Relaxed structures: Pm-3m MgAg(110) on Fm-3m CoSi2(111)

4 cells of MgAg(110) on 5 of CoSi2(111), with [001] along [1-21]; the film is strained by +1.0% and −1.1% in the plane and +0.5% along its normal. The learned potential PET-MAD placed the film on the substrate, for up to three pairs of terminations. DFT then relaxed up to 6 Å on each side of the interface, with the rest of the substrate held and the rest of the film rigid, and the same atoms of each slab alone.

The interface (20 Ag, 20 Co, 20 Mg and 40 Si atoms), relaxed in r2SCAN+rVV10:
100
Lattice="0 6.5009 0 -9.3832 -3.2504 0 0 0 35.84" pbc="T T F"
Si -5.635 -1.083 7.003
Si -7.512 2.168 7.003
Si -3.759 2.168 7.003
Si -0.005 2.168 7.003
Si -1.882 5.418 7.003
Co -7.511 -0.002 7.62
Co -3.757 -0.002 7.62
Co -0.004 -0.002 7.62
Co -5.634 3.248 7.62
Co -1.881 3.249 7.62
Si -7.51 -2.167 8.396
Si -5.634 1.083 8.396
Si -1.881 1.083 8.396
Si -3.757 4.333 8.396
Si -0.004 4.333 8.396
Si -7.509 0.002 9.92
Si -3.756 0.002 9.92
Si -0.003 0.001 9.92
Si -5.633 3.252 9.92
Si -1.879 3.252 9.92
Co -7.513 -2.167 10.693
Co -5.636 1.084 10.693
Co -1.883 1.084 10.693
Co -3.76 4.334 10.693
Co -0.007 4.334 10.693
Si -5.633 -1.083 11.46
Si -7.51 2.168 11.46
Si -3.757 2.168 11.46
Si -0.004 2.168 11.46
Si -1.88 5.418 11.46
Si -7.507 -2.173 12.989
Si -9.37 1.083 12.988
Si -5.629 1.078 12.988
Si -1.872 1.087 12.987
Si -3.759 4.337 12.988
Co -1.869 5.41 13.745
Co -9.376 -1.077 13.767
Co -5.641 -1.091 13.769
Co -7.494 2.161 13.777
Co -3.755 2.176 13.756
Si -7.507 -0.005 14.538
Si -3.752 -0.005 14.468
Si -9.376 3.246 14.49
Si -5.623 3.246 14.535
Si -1.873 3.245 14.512
Si -5.651 -1.098 16.032
Si -7.483 2.153 16.043
Si -3.748 2.155 16.013
Si 0 2.158 16.029
Si -1.867 5.405 15.995
Co -3.754 -0.012 16.756
Co -9.376 3.241 16.794
Co -1.883 3.223 16.848
Co -7.525 -0.006 16.904
Co -5.601 3.239 16.898
Si -3.722 4.367 17.345
Si -7.514 -2.195 17.396
Si -5.601 1.048 17.384
Si -1.885 1.037 17.373
Si -0.034 4.351 17.374
Mg -4.126 2.566 19.311
Mg -8.754 -0.638 19.387
Mg -4.057 -0.49 19.452
Mg -8.862 2.739 19.46
Ag -1.771 4.126 19.518
Ag -6.367 4.187 19.647
Ag -6.538 0.984 19.695
Ag -1.746 1.109 19.851
Ag -4.132 4.24 21.701
Ag -8.818 -2.185 21.811
Ag -8.763 1.019 21.75
Ag -4.085 1.086 21.805
Mg -6.417 -0.619 21.928
Mg -6.477 2.649 21.944
Mg -1.77 5.845 21.906
Mg -1.751 2.723 21.992
Ag -6.448 -2.209 24.232
Mg -8.794 -0.583 24.232
Mg -4.103 -0.584 24.232
Ag -6.448 1.042 24.232
Ag -1.757 1.042 24.232
Mg -8.794 2.667 24.232
Mg -4.103 2.667 24.232
Ag -1.757 4.292 24.232
Mg -6.449 -0.584 26.509
Mg -1.757 -0.584 26.509
Mg -6.449 2.666 26.509
Mg -1.757 2.666 26.509
Ag -8.794 -2.208 26.581
Ag -8.794 1.042 26.581
Ag -4.102 1.042 26.581
Ag -4.102 4.293 26.581
Ag -6.454 -2.209 28.742
Ag -6.454 1.042 28.742
Ag -1.762 1.042 28.742
Ag -1.762 4.292 28.742
Mg -8.8 -0.584 28.942
Mg -4.108 -0.584 28.942
Mg -8.8 2.666 28.942
Mg -4.108 2.666 28.942

The strained slab of Pm-3m MgAg(110) alone (20 Ag and 20 Mg atoms), relaxed in r2SCAN+rVV10:
40
Lattice="0 6.5009 0 -9.3832 -3.2504 0 0 0 23.04" pbc="T T F"
Mg -8.802 -0.611 6.745
Mg -4.111 -0.611 6.746
Mg -8.805 2.639 6.745
Mg -4.113 2.639 6.745
Ag -6.458 -2.237 6.953
Ag -6.458 1.014 6.953
Ag -1.767 1.017 6.953
Ag -1.766 4.261 6.953
Ag -8.799 -2.236 9.144
Ag -8.799 1.014 9.144
Ag -4.107 1.014 9.144
Ag -4.107 4.264 9.144
Mg -6.453 -0.611 9.196
Mg -6.453 2.639 9.196
Mg -1.762 2.639 9.197
Mg -1.762 5.89 9.195
Mg -8.797 -0.611 11.524
Mg -4.105 -0.611 11.524
Ag -6.451 1.014 11.524
Ag -1.759 1.014 11.524
Mg -8.797 2.639 11.524
Mg -4.105 2.639 11.524
Ag -6.451 4.265 11.524
Ag -1.759 4.265 11.524
Mg -6.451 -0.612 13.8
Mg -6.451 2.639 13.8
Mg -1.76 2.639 13.8
Mg -1.76 5.889 13.8
Ag -8.797 -2.236 13.873
Ag -8.797 1.015 13.873
Ag -4.105 1.015 13.873
Ag -4.105 4.265 13.873
Ag -6.456 -2.236 16.034
Ag -6.456 1.014 16.034
Ag -1.765 1.014 16.034
Ag -1.765 4.265 16.034
Mg -8.802 -0.612 16.234
Mg -4.111 -0.612 16.234
Mg -8.802 2.639 16.234
Mg -4.111 2.639 16.234
